Relaxed point defects in NbSbF10 (P-1)

Each is one defect in a periodic cell, named by the atoms that it adds and removes. Nearby atoms may have rearranged, and its site needn't be the most stable one. Unless it was free, the lattice is the bulk crystal's, which may come from another functional.

Sb in place of one F atom (F59Nb6Sb7, charge +2), relaxed in r2SCAN+rVV10:
72
Lattice="-6.7832 -6.9808 0.1067 1.2867 -6.9783 8.8359 -1.723 6.9487 8.8531" pbc="T T T"
F -6.078 -5.729 1.325
Nb -4.878 -4.471 1.905
F -1.029 -3.235 2.41
F -0.498 -0.635 2.611
F -3.601 -2.823 2.653
Sb -2.085 -1.6 2.659
F -4.422 -7.069 3.164
F -5.117 -4.589 3.743
F -2.397 -4.926 4.235
F -1.987 -1.848 4.512
F -1.269 1.74 4.474
F -4.793 -2.231 4.911
F -5.934 -9.245 5.124
F -6.593 -6.938 6.042
F -0.682 -4.08 5.995
F -3.883 -6.204 6.146
Sb -2.279 -5.264 6.065
F -6.099 -4.198 6.152
F -5.119 -0.095 6.309
Sb -0.822 1.582 6.268
F -3.244 -3.567 6.38
F -1.889 3.151 6.634
Nb -5.072 -2.297 6.745
F -2.386 0.502 6.684
Nb -6.158 -9.579 6.929
F -2.353 -8.76 7.339
F -1.122 -1.848 7.311
F -6.736 -1.75 7.324
F -5.036 -8.366 7.704
F -1.994 -5.284 7.919
F -6.255 1.345 8.115
F -7.197 -5.501 8.203
F 0.623 -3.879 8.179
F -4.914 -3.411 8.282
Sb -2.895 -1.089 8.441
F -3.641 3.086 8.445
F -2.465 -3.032 9.312
F -1.08 3.82 9.334
F -3.646 -10.185 9.358
F -1.013 -8.526 9.617
F 0.002 -1.406 9.734
F -4.804 -1.218 9.885
F -3.562 -5.567 10.049
F -2.177 1.283 10.172
F -0.694 -5.119 10.292
F -4.972 1.661 10.436
F -6.114 -5.212 10.545
Nb -0.966 2.565 10.717
Nb -2.324 -4.447 10.785
F -5.455 -10.262 11.154
F -3.952 -3.17 11.362
F -6.461 -2.675 11.433
F -1.207 -2.785 11.547
F -4.732 -7.72 11.566
Sb -6.358 -8.611 11.666
F -1.955 -7.11 11.659
Sb -4.954 -1.532 11.805
F -3.346 -0.616 11.946
F -0.63 -0.156 12.007
F -2.461 -4.809 12.576
F -0.999 2.446 12.569
F -5.011 -5.403 13.241
F -6.181 -9.132 13.455
F -4.968 -2.088 13.577
F -2.247 -2.437 14.152
F -2.882 0.205 14.689
F -6.632 -6.556 15.003
Sb -5.095 -5.532 15.091
F -3.58 -4.354 15.135
F -6.201 -3.901 15.263
Nb -2.393 -2.521 16.001
F -1.185 -1.234 16.468

Sb in place of one Nb atom (F60Nb5Sb7, charge -2), loosely relaxed in r2SCAN+rVV10:
72
Lattice="-6.7832 -6.9808 0.1067 1.2867 -6.9783 8.8359 -1.723 6.9487 8.8531" pbc="T T T"
F -5.95 -5.74 1.383
Sb -4.836 -4.416 2.043
F -0.456 -0.738 2.677
F -3.681 -2.847 2.784
Sb -2.048 -1.696 2.759
F -3.172 -0.277 3.202
F -4.459 -7.247 3.342
F -4.975 -4.823 3.856
F -2.265 -4.842 4.334
F -1.172 2.34 4.265
F -1.847 -2.151 4.551
F -4.668 -2.286 5.194
F -6.569 -6.697 5.462
F -5.971 -9.23 5.565
F -2.486 0.732 5.985
Sb -0.867 1.66 5.981
F -3.717 -6.274 6.059
Sb -2.095 -5.358 6.121
F -6.115 -4.105 6.165
F -0.592 -4.182 6.327
F -3.167 -3.755 6.601
F -1.823 3.222 6.684
F -4.366 -10.739 6.798
Nb -4.89 -2.486 7.033
F -1.152 -1.705 7.05
F -2.218 -8.639 7.315
Nb -6.197 -9.345 7.438
F -6.528 -1.708 7.364
F -4.695 -8.245 7.545
F -3.742 -1.221 7.715
F -0.487 1.23 7.762
F -1.869 -5.771 7.935
F -6.005 1.214 8.045
F -4.955 -3.771 8.387
F -3.652 3.124 8.431
F -6.145 -10.829 8.604
F -6.521 -8.329 9.111
F -2.347 -3.413 9.242
F -3.36 -10.382 9.312
F -1.015 3.499 9.431
F -1.135 -8.424 9.77
F -5.456 -1.423 9.859
F -3.527 -5.739 10.008
F -2.265 1.261 10.056
F -0.682 -5.375 10.515
F -6.066 -5.165 10.478
F -4.949 1.643 10.628
Nb -2.321 -4.544 10.783
Nb -0.991 2.303 10.91
F -4.187 -3.336 11.107
F -2.874 3.628 11.091
F -5.038 -10.224 11.244
F -1.607 -2.935 11.604
F -3.49 -0.757 11.597
Sb -6.389 -8.369 11.673
F -4.73 -7.42 11.709
F -6.67 -2.864 11.712
Sb -5.092 -1.714 11.683
F -0.673 0.401 11.821
F -2.799 -4.957 12.558
F -1.38 2.536 12.725
F -5.459 -4.919 13.313
F -4.782 -2.207 13.46
F -6.252 -8.601 13.589
F -2.105 -2.427 14.074
F -2.734 0.135 14.488
F -4.052 -6.808 14.591
Sb -5.167 -5.386 15.102
F -3.588 -4.196 15.088
F -6.773 -6.329 15.201
Nb -2.354 -2.574 15.906
F -1.167 -1.32 16.546

Sb in place of one Nb atom (F60Nb5Sb7, charge -1, atomic moments summing to 0.9 μB), loosely relaxed in r2SCAN+rVV10:
72
Lattice="-6.7832 -6.9808 0.1067 1.2867 -6.9783 8.8359 -1.723 6.9487 8.8531" pbc="T T T"
F -5.971 -5.716 1.399
Sb -4.843 -4.408 2.062
F -0.452 -0.739 2.691
F -3.696 -2.834 2.802
Sb -2.052 -1.68 2.782
F -3.159 -0.237 3.216
F -4.503 -7.253 3.353
F -5.002 -4.796 3.873
F -1.154 2.312 4.286
F -2.279 -4.829 4.355
F -1.856 -2.127 4.58
F -4.681 -2.307 5.207
F -6.586 -6.724 5.527
F -5.943 -9.266 5.561
F -2.496 0.722 6.026
Sb -0.88 1.653 6.015
F -3.723 -6.281 6.111
Sb -2.11 -5.346 6.139
F -6.119 -4.123 6.21
F -0.595 -4.147 6.308
F -3.157 -3.74 6.631
F -1.844 3.228 6.683
F -4.402 -10.753 6.807
Nb -4.908 -2.485 7.047
F -1.06 -1.655 7.216
F -2.256 -8.636 7.301
F -6.548 -1.696 7.344
Nb -6.17 -9.433 7.408
F -4.813 -8.222 7.731
F -3.753 -1.218 7.71
F -0.507 1.242 7.808
F -1.852 -5.705 7.962
F -6.039 1.217 8.027
F -4.941 -3.754 8.421
F -3.683 3.161 8.422
F 0.611 -3.899 8.498
F -3.432 -10.345 9.345
F -2.309 -3.31 9.253
F -1.031 3.574 9.41
F -6.556 -8.515 9.472
F -1.151 -8.424 9.796
F -5.471 -1.43 9.866
F -2.298 1.275 9.965
F -3.462 -5.724 10.058
F -6.083 -5.209 10.441
F -0.66 -5.324 10.489
F -4.961 1.657 10.623
Nb -2.283 -4.479 10.745
Nb -1.012 2.302 10.801
F -4.1 -3.282 11.116
F -2.854 3.634 11.144
F -5.132 -10.23 11.266
Sb -6.365 -8.471 11.548
F -4.733 -7.511 11.472
F -1.293 -2.81 11.493
F -3.52 -0.728 11.619
F -0.713 0.142 11.576
F -6.645 -2.921 11.705
Sb -5.113 -1.702 11.691
F -2.619 -4.739 12.566
F -1.333 2.329 12.637
F -5.428 -4.911 13.288
F -6.243 -8.694 13.449
F -4.805 -2.207 13.464
F -2.11 -2.41 14.051
F -2.737 0.155 14.523
F -4.048 -6.81 14.551
F -6.77 -6.34 15.121
Sb -5.164 -5.395 15.076
F -3.614 -4.181 15.077
Nb -2.376 -2.55 15.885
F -1.199 -1.297 16.538

W in place of one Nb atom (F60Nb5Sb6W, charge +1), loosely relaxed in r2SCAN+rVV10:
72
Lattice="-6.7832 -6.9808 0.1067 1.2867 -6.9783 8.8359 -1.723 6.9487 8.8531" pbc="T T T"
F -5.947 -5.605 1.39
W -4.863 -4.344 2.033
F -1.178 -3.225 2.297
F -0.472 -0.621 2.745
F -3.751 -2.873 2.751
Sb -2.06 -1.577 2.797
F -4.474 -7.171 3.199
F -5.026 -4.753 3.78
F -2.356 -4.895 4.335
F -1.006 2.054 4.295
F -1.948 -2.107 4.573
F -5.973 -9.304 5.193
F -4.709 -2.377 5.208
F -6.539 -6.836 5.825
F -5.279 0.129 5.786
F -3.744 -6.316 6.143
Sb -2.141 -5.37 6.135
F -2.475 0.644 6.075
Sb -0.877 1.597 6.107
F -0.596 -4.164 6.168
F -6.112 -4.189 6.263
F -3.138 -3.747 6.62
F -1.895 3.218 6.557
Nb -6.164 -9.479 7.036
Nb -4.903 -2.501 7.062
F -2.28 -8.676 7.291
F -1.001 -1.7 7.292
F -6.542 -1.716 7.364
F -4.977 -8.248 7.707
F -3.709 -1.256 7.683
F -1.844 -5.605 7.976
F -6.131 1.378 8.003
F -0.623 1.37 7.953
F -3.689 3.217 8.385
F -6.123 -10.717 8.46
F -4.906 -3.761 8.453
F -1.094 3.756 9.343
F -3.539 -10.267 9.392
F -2.261 -3.223 9.372
F -1.21 -8.374 9.825
F -5.354 -1.408 9.827
F -6.562 -8.38 9.914
F -3.501 -5.786 10.099
F -2.287 1.257 10.091
F -0.676 -5.341 10.439
F -6.218 -5.369 10.5
F -5.065 1.74 10.53
Nb -2.316 -4.529 10.712
Nb -1.039 2.464 10.695
F -4.048 -3.278 11.179
F -5.164 -10.224 11.269
F -6.599 -2.879 11.601
F -0.993 -2.877 11.553
F -3.476 -0.689 11.646
F -4.733 -7.667 11.737
Sb -5.064 -1.663 11.665
Sb -6.377 -8.535 11.764
F -0.732 -0.135 12.042
F -1.973 -7.194 12.059
F -1.306 2.343 12.527
F -2.475 -4.673 12.555
F -5.306 -4.972 13.18
F -6.128 -9.08 13.523
F -4.886 -2.126 13.462
F -2.137 -2.338 13.966
F -2.743 0.14 14.572
F -6.716 -6.351 15.014
Sb -5.116 -5.397 14.989
F -3.574 -4.188 15.01
F -6.122 -3.767 15.445
Nb -2.372 -2.521 15.805
F -1.214 -1.276 16.5

W in place of one Nb atom (F60Nb5Sb6W, charge -1), loosely relaxed in r2SCAN+rVV10:
72
Lattice="-6.7832 -6.9808 0.1067 1.2867 -6.9783 8.8359 -1.723 6.9487 8.8531" pbc="T T T"
F -6.353 -5.449 1.759
W -4.819 -4.479 1.765
F -1.15 -3.229 2.27
F -3.757 -2.793 2.604
Sb -2.151 -1.615 2.762
F -0.532 -0.696 2.769
F -4.48 -7.225 3.332
F -4.929 -4.734 3.57
F -1.058 2.037 4.255
F -2.337 -4.853 4.371
F -1.993 -2.137 4.541
F -4.604 -2.668 5.033
F -6.058 -9.235 5.14
F -6.557 -6.811 5.801
F -5.282 -0.497 5.859
F -2.484 0.651 6.075
Sb -0.89 1.623 6.073
F -3.807 -6.165 6.212
Sb -2.167 -5.279 6.18
F -6.112 -4.204 6.202
F -0.54 -4.208 6.187
F -4.61 -10.777 6.521
F -1.869 3.236 6.531
F -3.047 -3.628 6.671
Nb -4.96 -2.358 6.845
Nb -6.082 -9.492 6.998
F -2.342 -8.665 7.214
F -0.97 -1.756 7.23
F -6.674 -1.862 7.376
F -4.938 -8.197 7.637
F -3.704 -1.282 7.681
F -0.633 1.379 7.924
F -1.88 -5.537 8.027
F -4.928 -3.548 8.325
F -3.682 3.317 8.406
F -6.162 -10.635 8.524
F -6.328 1.321 9.166
F -3.496 -10.176 9.288
F -2.249 -3.14 9.33
F -1.073 3.761 9.331
F -6.487 -8.281 9.843
F -1.179 -8.264 9.787
F -5.435 -1.313 9.876
F -3.564 -5.703 10.056
F -2.294 1.219 10.051
F -0.756 -5.433 10.372
F -6.254 -5.349 10.479
Nb -2.312 -4.483 10.622
Nb -1.089 2.463 10.67
F -4.827 1.883 10.804
F -4.099 -3.265 11.07
F -5.024 -10.083 11.158
F -0.861 -2.931 11.414
F -6.618 -2.906 11.615
Sb -6.247 -8.57 11.676
F -4.697 -7.547 11.711
Sb -5.087 -1.686 11.677
F -3.49 -0.724 11.666
F -0.702 -0.252 11.968
F -1.977 -7.168 12.079
F -2.461 -4.561 12.462
F -1.298 2.284 12.507
F -5.096 -5.282 13.274
F -6.019 -9.146 13.432
F -4.842 -2.25 13.438
F -1.958 -2.129 13.922
F -2.856 0.164 14.634
F -6.777 -6.62 14.804
F -3.259 -4.115 14.911
Sb -5.118 -5.723 15.13
Nb -2.433 -2.523 15.701
F -1.228 -1.342 16.501

W in place of one Nb atom (F60Nb5Sb6W, charge -2, atomic moments summing to 1 μB), loosely relaxed in r2SCAN+rVV10:
72
Lattice="-6.7832 -6.9808 0.1067 1.2867 -6.9783 8.8359 -1.723 6.9487 8.8531" pbc="T T T"
F -5.934 -5.898 1.244
W -5 -4.468 1.992
F -0.519 -0.51 2.735
Sb -2.173 -1.45 2.794
F -4.259 -2.954 2.942
F -4.321 -7.247 3.27
F -5.519 -5.022 3.673
F -2.533 -4.533 4.343
F -1.224 2.061 4.422
F -1.948 -1.615 4.705
F -5.912 -9.224 5.198
F -4.627 -2.42 5.377
F -6.599 -6.795 5.872
Sb -2.152 -5.289 6.01
F -3.778 -6.202 6.064
F -0.605 -4.075 6.076
Sb -0.934 1.627 6.216
F -6.134 -4.185 6.315
F -2.539 0.686 6.322
F -1.84 3.24 6.727
F -3.073 -3.759 6.828
Nb -6.15 -9.443 7.029
F -2.399 -8.656 7.069
Nb -4.884 -2.549 7.206
F -1.001 -1.699 7.311
F -6.481 -1.662 7.366
F -5.002 -8.198 7.746
F -1.668 -5.797 7.745
F -3.676 -1.303 7.817
F -6.136 1.254 7.954
F -0.542 1.283 8.024
F -6.161 -10.727 8.391
F -4.956 -3.874 8.519
F -3.613 3.077 8.501
F -1.024 -8.368 9.039
F -3.536 -10.316 9.346
F -2.221 -3.499 9.446
F -7.689 -3.363 9.403
F -5.397 -1.502 9.792
F -6.727 -8.338 9.893
F -3.488 -5.735 10.049
F -2.234 1.133 10.136
F -0.503 -5.145 10.413
F -5.085 1.692 10.489
F -6.209 -5.363 10.609
Nb -1.087 2.433 10.764
Nb -2.234 -4.69 10.935
F -5.485 -10.291 11.046
F -4.103 -3.39 11.079
F -2.555 3.705 11.233
F -3.392 -0.855 11.48
F -4.752 -7.733 11.614
F -1.13 -2.832 11.626
Sb -5.013 -1.766 11.624
Sb -6.361 -8.666 11.701
F -6.603 -2.89 11.654
F -1.916 -6.549 11.838
F -0.645 -0.253 12.109
F -1.15 2.187 12.624
F -2.606 -4.416 12.747
F -5.223 -4.895 13.168
F -4.746 -2.222 13.409
F -6.014 -9.191 13.452
F -2.839 0.322 14.099
F -2.123 -2.195 14.35
F -3.961 -6.817 14.523
F -6.668 -6.295 14.904
Sb -5.056 -5.356 14.969
F -3.56 -4.164 15.156
F -6.138 -3.757 15.433
Nb -2.388 -2.375 16.214
F -0.896 -1.263 16.375

W in place of one Nb atom (F60Nb5Sb6W, atomic moments summing to 1 μB), loosely relaxed in r2SCAN+rVV10:
72
Lattice="-6.7832 -6.9808 0.1067 1.2867 -6.9783 8.8359 -1.723 6.9487 8.8531" pbc="T T T"
F -5.984 -5.629 1.351
W -4.861 -4.34 2.023
F -1.113 -3.236 2.303
F -3.682 -2.752 2.773
Sb -2.073 -1.596 2.791
F -0.47 -0.658 2.754
F -4.487 -7.203 3.261
F -5.025 -4.693 3.796
F -2.331 -4.886 4.333
F -1.037 2.054 4.295
F -1.895 -2.072 4.587
F -5.955 -9.305 5.212
F -4.707 -2.36 5.221
F -6.538 -6.83 5.828
F -5.278 0.127 5.762
F -3.744 -6.301 6.149
Sb -2.139 -5.357 6.129
F -2.48 0.647 6.094
Sb -0.88 1.6 6.1
F -0.591 -4.158 6.165
F -6.122 -4.178 6.267
F -3.136 -3.735 6.618
F -1.895 3.218 6.561
Nb -6.156 -9.473 7.055
Nb -4.909 -2.496 7.066
F -2.285 -8.667 7.295
F -1.005 -1.701 7.283
F -6.546 -1.706 7.367
F -4.971 -8.232 7.707
F -3.715 -1.25 7.689
F -0.617 1.361 7.943
F -1.843 -5.603 7.967
F -6.105 1.352 7.985
F -4.906 -3.768 8.445
F -3.668 3.204 8.388
F -6.147 -10.725 8.452
F -1.067 3.72 9.325
F -3.547 -10.216 9.395
F -2.286 -3.25 9.36
F -1.119 -8.35 9.795
F -5.364 -1.422 9.831
F -6.612 -8.364 9.88
F -3.497 -5.765 10.11
F -2.27 1.216 10.082
F -0.674 -5.323 10.428
F -6.234 -5.356 10.506
F -5.001 1.72 10.537
Nb -2.303 -4.519 10.742
Nb -1.068 2.453 10.71
F -5.364 -10.256 11.234
F -4.065 -3.281 11.175
F -6.607 -2.892 11.61
F -1.093 -2.846 11.55
Sb -6.353 -8.608 11.721
F -4.737 -7.68 11.711
Sb -5.077 -1.665 11.671
F -3.478 -0.71 11.656
F -1.903 -7.13 12.04
F -0.701 -0.193 12.015
F -2.501 -4.667 12.585
F -1.283 2.299 12.551
F -5.298 -4.964 13.183
F -6.154 -9.082 13.515
F -4.871 -2.158 13.461
F -2.145 -2.339 13.992
F -2.749 0.142 14.578
F -6.716 -6.352 15.002
Sb -5.114 -5.401 14.99
F -3.576 -4.182 15.021
F -6.127 -3.776 15.453
Nb -2.377 -2.518 15.829
F -1.196 -1.275 16.487

W in place of one Nb atom (F60Nb5Sb6W, charge -3), loosely relaxed in r2SCAN+rVV10:
72
Lattice="-6.7832 -6.9808 0.1067 1.2867 -6.9783 8.8359 -1.723 6.9487 8.8531" pbc="T T T"
F -6.221 -5.83 1.364
W -4.922 -4.55 1.492
F -1.48 -3.147 1.924
F -3.969 -2.891 2.649
Sb -2.367 -1.685 2.693
F -0.786 -0.678 2.684
F -5.101 -4.944 3.295
F -3.441 -0.316 3.412
F -4.349 -7.341 3.68
F -2.728 -4.758 4.415
F -1.999 -2.251 4.443
F -1.168 2.507 4.422
F -5.985 -9.184 5.2
F -6.457 -6.614 5.301
F -4.545 -2.205 5.271
Sb -0.673 1.689 6.044
Sb -2.203 -5.283 6.123
F -5.934 -4.086 6.106
F -0.662 -4.07 6.084
F -2.251 0.682 6.063
F -3.741 -6.319 6.36
F -4.417 -10.57 6.593
F -3.173 -3.739 6.801
F -5.072 -0.184 6.881
Nb -6.063 -9.541 7.04
F -2.042 -8.589 7.004
F -1.629 3.122 6.958
Nb -4.896 -2.179 7.111
F -0.901 -1.654 7.172
F -6.737 -1.87 7.302
F -5.045 -8.209 7.818
F -6.922 -5.865 7.848
F -1.573 -5.723 7.829
F -3.483 -1.499 8.127
F -2.423 5.431 8.191
F 0.576 -3.849 8.309
F -3.854 3.125 8.319
F -5.129 -3.507 8.437
F -6.292 1.561 8.695
F -3.414 -10.08 9.202
F -2.176 -3.487 9.311
F -0.949 3.259 9.592
F -3.428 -5.775 9.745
F -1.598 -8.088 9.815
F -0.243 -1.652 9.958
F -5.648 -1.139 9.979
F -2.019 1.07 10.08
F -5.839 -5.409 10.485
F -4.945 1.791 10.647
F -5.147 -10.442 10.797
F -0.794 -5.419 10.802
Nb -2.45 -4.585 10.807
F -4.225 -3.222 10.804
Nb -0.746 2.06 11.021
F -4.768 -7.801 11.063
F -3.514 -0.743 11.571
F -6.659 -2.875 11.683
Sb -5.096 -1.726 11.683
Sb -6.295 -8.627 11.852
F -1.799 -3.095 11.871
F -0.625 0.094 11.855
F -3.463 -5.097 12.349
F -1.847 2.484 12.478
F -6.228 -4.932 12.946
F -4.595 -2.503 13.316
F -5.265 -7.339 13.562
F -2.863 0.323 14.215
F -1.204 -1.829 14.348
Sb -5.124 -5.622 14.546
F -2.703 -3.946 14.598
F -6.743 -6.195 15.38
Nb -2.157 -2.571 15.821

W in place of one Nb atom (F60Nb5Sb6W, charge +1), loosely relaxed in HSE06:
72
Lattice="-6.7832 -6.9808 0.1067 1.2867 -6.9783 8.8359 -1.723 6.9487 8.8531" pbc="T T T"
F -5.952 -5.599 1.389
W -4.866 -4.343 2.027
F -1.175 -3.213 2.294
F -3.744 -2.874 2.738
F -0.489 -0.622 2.739
Sb -2.064 -1.577 2.789
F -4.473 -7.183 3.188
F -5.027 -4.742 3.774
F -1.002 2.051 4.315
F -2.35 -4.9 4.354
F -1.952 -2.103 4.556
F -5.976 -9.309 5.21
F -4.709 -2.382 5.226
F -6.54 -6.822 5.839
F -5.28 0.142 5.797
Sb -2.139 -5.37 6.144
F -2.463 0.648 6.087
Sb -0.875 1.597 6.116
F -3.731 -6.313 6.156
F -0.603 -4.167 6.179
F -6.124 -4.186 6.28
F -3.141 -3.758 6.622
F -1.899 3.206 6.56
Nb -6.159 -9.485 7.038
Nb -4.897 -2.504 7.065
F -2.262 -8.688 7.291
F -0.985 -1.713 7.293
F -6.523 -1.722 7.366
F -4.979 -8.263 7.7
F -3.711 -1.267 7.68
F -1.847 -5.603 7.974
F -6.136 1.381 7.998
F -0.624 1.37 7.952
F -6.12 -10.718 8.447
F -4.902 -3.756 8.442
F -3.686 3.217 8.374
F -3.543 -10.257 9.396
F -2.262 -3.226 9.386
F -1.095 3.755 9.353
F -1.208 -8.372 9.828
F -5.35 -1.409 9.829
F -6.559 -8.38 9.916
F -3.5 -5.771 10.102
F -2.283 1.27 10.094
F -0.696 -5.334 10.437
F -6.236 -5.359 10.498
F -5.07 1.744 10.526
Nb -2.321 -4.526 10.712
Nb -1.044 2.468 10.691
F -4.044 -3.266 11.178
F -5.157 -10.212 11.266
F -0.981 -2.877 11.54
F -6.59 -2.878 11.589
F -3.488 -0.693 11.638
F -4.748 -7.665 11.73
Sb -5.066 -1.663 11.656
Sb -6.379 -8.534 11.756
F -1.973 -7.206 12.049
F -0.732 -0.15 12.031
F -2.475 -4.666 12.541
F -1.304 2.35 12.509
F -5.302 -4.975 13.195
F -4.889 -2.123 13.444
F -6.132 -9.075 13.506
F -2.137 -2.347 13.984
F -2.745 0.15 14.586
F -6.703 -6.35 15.019
Sb -5.116 -5.397 14.994
F -3.585 -4.188 15.023
F -6.128 -3.779 15.443
Nb -2.367 -2.526 15.808
F -1.216 -1.291 16.494

W in place of one Nb atom (F60Nb5Sb6W, atomic moments summing to 1 μB), loosely relaxed in HSE06:
72
Lattice="-6.7832 -6.9808 0.1067 1.2867 -6.9783 8.8359 -1.723 6.9487 8.8531" pbc="T T T"
F -5.983 -5.628 1.349
W -4.863 -4.342 2.015
F -1.107 -3.223 2.303
F -3.659 -2.764 2.759
Sb -2.074 -1.598 2.784
F -0.48 -0.662 2.751
F -4.487 -7.211 3.253
F -5.029 -4.68 3.79
F -1.036 2.051 4.315
F -2.327 -4.892 4.351
F -1.899 -2.068 4.571
F -5.958 -9.311 5.228
F -4.706 -2.364 5.237
F -6.539 -6.816 5.838
F -5.279 0.142 5.771
Sb -2.137 -5.358 6.137
F -2.468 0.65 6.105
Sb -0.879 1.6 6.109
F -3.732 -6.299 6.16
F -0.599 -4.162 6.177
F -6.135 -4.173 6.281
F -3.139 -3.747 6.619
F -1.899 3.206 6.565
Nb -6.153 -9.48 7.056
Nb -4.904 -2.498 7.068
F -2.266 -8.677 7.298
F -0.989 -1.712 7.283
F -6.527 -1.711 7.368
F -4.975 -8.247 7.703
F -3.718 -1.262 7.688
F -0.617 1.361 7.941
F -1.847 -5.602 7.964
F -6.109 1.352 7.981
F -6.145 -10.726 8.44
F -4.905 -3.763 8.433
F -3.665 3.208 8.378
F -1.069 3.722 9.339
F -3.549 -10.206 9.398
F -2.291 -3.254 9.372
F -1.113 -8.35 9.798
F -5.363 -1.421 9.835
F -6.615 -8.367 9.881
F -3.495 -5.754 10.114
F -2.264 1.233 10.087
F -0.695 -5.312 10.429
F -6.249 -5.344 10.505
F -5.011 1.725 10.529
Nb -2.312 -4.516 10.741
Nb -1.07 2.461 10.709
F -5.36 -10.245 11.228
F -4.062 -3.267 11.175
F -1.085 -2.847 11.538
F -6.6 -2.887 11.6
F -3.49 -0.711 11.647
Sb -6.358 -8.609 11.711
F -4.75 -7.69 11.695
Sb -5.079 -1.662 11.664
F -1.902 -7.144 12.028
F -0.697 -0.204 12.004
F -1.28 2.306 12.535
F -2.504 -4.663 12.57
F -5.295 -4.964 13.199
F -4.875 -2.152 13.445
F -6.158 -9.081 13.495
F -2.145 -2.348 14.009
F -2.75 0.152 14.589
F -6.704 -6.35 15.007
Sb -5.114 -5.4 14.995
F -3.586 -4.182 15.035
F -6.132 -3.788 15.455
Nb -2.371 -2.522 15.832
F -1.197 -1.288 16.481

W in place of one Nb atom (F60Nb5Sb6W, charge -1), relaxed in HSE06:
72
Lattice="-6.7832 -6.9808 0.1067 1.2867 -6.9783 8.8359 -1.723 6.9487 8.8531" pbc="T T T"
F -6.359 -5.437 1.762
W -4.824 -4.476 1.764
F -1.148 -3.217 2.265
F -3.747 -2.794 2.591
Sb -2.155 -1.615 2.752
F -0.549 -0.695 2.764
F -4.479 -7.236 3.325
F -4.93 -4.725 3.564
F -1.055 2.035 4.273
F -2.331 -4.858 4.39
F -1.999 -2.134 4.522
F -4.607 -2.664 5.054
F -6.06 -9.242 5.154
F -6.556 -6.798 5.812
F -5.288 -0.495 5.878
F -2.47 0.654 6.087
Sb -0.886 1.623 6.08
F -3.794 -6.165 6.225
Sb -2.165 -5.281 6.187
F -6.124 -4.197 6.214
F -0.547 -4.211 6.197
F -4.618 -10.785 6.522
F -1.87 3.225 6.533
F -3.05 -3.639 6.67
Nb -4.956 -2.353 6.85
Nb -6.075 -9.502 6.995
F -2.321 -8.675 7.215
F -0.948 -1.77 7.228
F -6.659 -1.864 7.378
F -4.939 -8.215 7.627
F -3.706 -1.288 7.677
F -0.63 1.381 7.92
F -1.882 -5.536 8.024
F -4.926 -3.54 8.311
F -3.677 3.317 8.395
F -6.161 -10.636 8.509
F -6.339 1.315 9.181
F -3.498 -10.177 9.292
F -2.254 -3.141 9.343
F -1.074 3.761 9.343
F -6.482 -8.281 9.841
F -1.177 -8.266 9.786
F -5.432 -1.314 9.88
F -3.563 -5.688 10.057
F -2.287 1.233 10.054
F -0.778 -5.423 10.367
F -6.271 -5.337 10.477
Nb -2.32 -4.479 10.622
Nb -1.092 2.469 10.67
F -4.839 1.884 10.806
F -4.098 -3.253 11.073
F -5.019 -10.073 11.151
F -0.848 -2.931 11.399
F -6.61 -2.904 11.604
Sb -6.248 -8.571 11.664
F -4.71 -7.547 11.701
Sb -5.09 -1.684 11.672
F -3.502 -0.726 11.659
F -0.699 -0.266 11.956
F -1.98 -7.181 12.067
F -2.459 -4.552 12.449
F -1.296 2.292 12.492
F -5.086 -5.288 13.291
F -6.021 -9.143 13.411
F -4.847 -2.244 13.425
F -1.959 -2.137 13.94
F -2.856 0.174 14.646
F -6.765 -6.621 14.808
F -3.258 -4.111 14.927
Sb -5.121 -5.73 15.125
Nb -2.429 -2.533 15.703
F -1.232 -1.358 16.494

W in place of one Nb atom (F60Nb5Sb6W, charge -2, atomic moments summing to 1 μB), loosely relaxed in HSE06:
72
Lattice="-6.7832 -6.9808 0.1067 1.2867 -6.9783 8.8359 -1.723 6.9487 8.8531" pbc="T T T"
F -5.925 -5.884 1.244
W -4.992 -4.458 1.987
F -0.532 -0.509 2.73
Sb -2.177 -1.445 2.781
F -4.241 -2.963 2.929
F -4.315 -7.255 3.257
F -5.516 -5.014 3.658
F -2.525 -4.543 4.361
F -1.22 2.058 4.441
F -1.959 -1.614 4.679
F -5.919 -9.232 5.211
F -4.623 -2.427 5.389
F -6.604 -6.781 5.877
Sb -2.152 -5.289 6.023
F -3.766 -6.202 6.076
F -0.615 -4.079 6.087
Sb -0.932 1.629 6.226
F -6.144 -4.184 6.328
F -2.525 0.686 6.332
F -1.845 3.229 6.736
F -3.078 -3.769 6.827
Nb -6.147 -9.455 7.029
F -2.385 -8.668 7.071
Nb -4.879 -2.555 7.204
F -0.985 -1.715 7.303
F -6.462 -1.67 7.37
F -5.009 -8.216 7.737
F -1.671 -5.796 7.746
F -3.678 -1.32 7.812
F -6.137 1.253 7.951
F -0.543 1.287 8.023
F -6.16 -10.733 8.376
F -4.954 -3.872 8.506
F -3.617 3.092 8.496
F -1.021 -8.364 9.037
F -3.546 -10.315 9.347
F -7.693 -3.359 9.418
F -2.224 -3.51 9.46
F -5.392 -1.503 9.796
F -6.731 -8.337 9.888
F -3.484 -5.729 10.053
F -2.234 1.156 10.143
F -0.517 -5.14 10.413
F -5.089 1.7 10.49
F -6.232 -5.342 10.613
Nb -1.097 2.447 10.766
Nb -2.235 -4.697 10.931
F -5.473 -10.282 11.043
F -4.099 -3.383 11.078
F -2.551 3.717 11.233
F -3.405 -0.855 11.47
F -4.759 -7.729 11.599
F -6.595 -2.884 11.644
F -1.122 -2.837 11.616
Sb -5.013 -1.767 11.616
Sb -6.363 -8.659 11.693
F -1.912 -6.556 11.822
F -0.65 -0.257 12.107
F -1.151 2.199 12.61
F -2.602 -4.413 12.729
F -5.22 -4.897 13.184
F -6.013 -9.189 13.439
F -4.749 -2.216 13.393
F -2.842 0.329 14.116
F -2.129 -2.203 14.372
F -3.959 -6.806 14.533
F -6.659 -6.294 14.913
Sb -5.056 -5.361 14.977
F -3.572 -4.17 15.168
F -6.144 -3.772 15.433
Nb -2.386 -2.371 16.223
F -0.898 -1.278 16.375
